Relaxed structures: P63mc CdBr2(0001) [4H polytype] on P63/mmc InSe(0001)

1 cell of CdBr2(0001) on 1 of InSe(0001), with [1-210] along [11-20]; the film is strained by +0.9% and +0.9% in the plane and −0.5% along its normal. The learned potential PET-MAD placed the film on the substrate, for up to three pairs of terminations. DFT then relaxed up to 6 Å on each side of the interface, with the rest of the substrate held and the rest of the film rigid, and the same atoms of each slab alone.

The interface (8 Br, 4 Cd, 6 In and 6 Se atoms), relaxed in r2SCAN+rVV10:
24
Lattice="4.0256 0 0 -2.0128 3.4863 0 0 0 60.48" pbc="T T F"
Se 0.006 2.33 6.646
In 2.019 1.17 7.915
In 2.013 1.162 10.713
Se 0 2.324 11.98
Se 2.013 1.162 15.109
In 0 2.324 16.377
In 0 2.324 19.168
Se 2.013 1.162 20.436
Se 0 2.324 23.565
In 2.014 1.162 24.83
In 2.021 1.159 27.616
Se 0.01 2.321 28.88
Br 2.033 1.174 32.027
Cd 0.021 2.337 33.569
Br 0.022 0.013 35.114
Br 2.035 1.186 38.235
Cd 0.022 0.024 39.789
Br 0.022 2.348 41.345
Br 2.04 1.183 44.512
Cd 0.027 2.345 46.067
Br 0.027 0.021 47.623
Br 2.042 1.182 50.758
Cd 0.03 0.02 52.302
Br 0.03 2.344 53.845

The strained slab of P63mc CdBr2(0001) [4H polytype] alone (8 Br and 4 Cd atoms), relaxed in r2SCAN+rVV10:
12
Lattice="4.0256 0 0 -2.0128 3.4863 0 0 0 35.84" pbc="T T F"
Br 2.035 1.184 7.006
Cd 0.023 2.348 8.555
Br 0.024 0.022 10.099
Br 2.037 1.19 13.224
Cd 0.024 0.028 14.778
Br 0.024 2.352 16.334
Br 2.042 1.187 19.501
Cd 0.029 2.349 21.056
Br 0.029 0.025 22.611
Br 2.044 1.186 25.747
Cd 0.032 0.024 27.291
Br 0.031 2.348 28.834
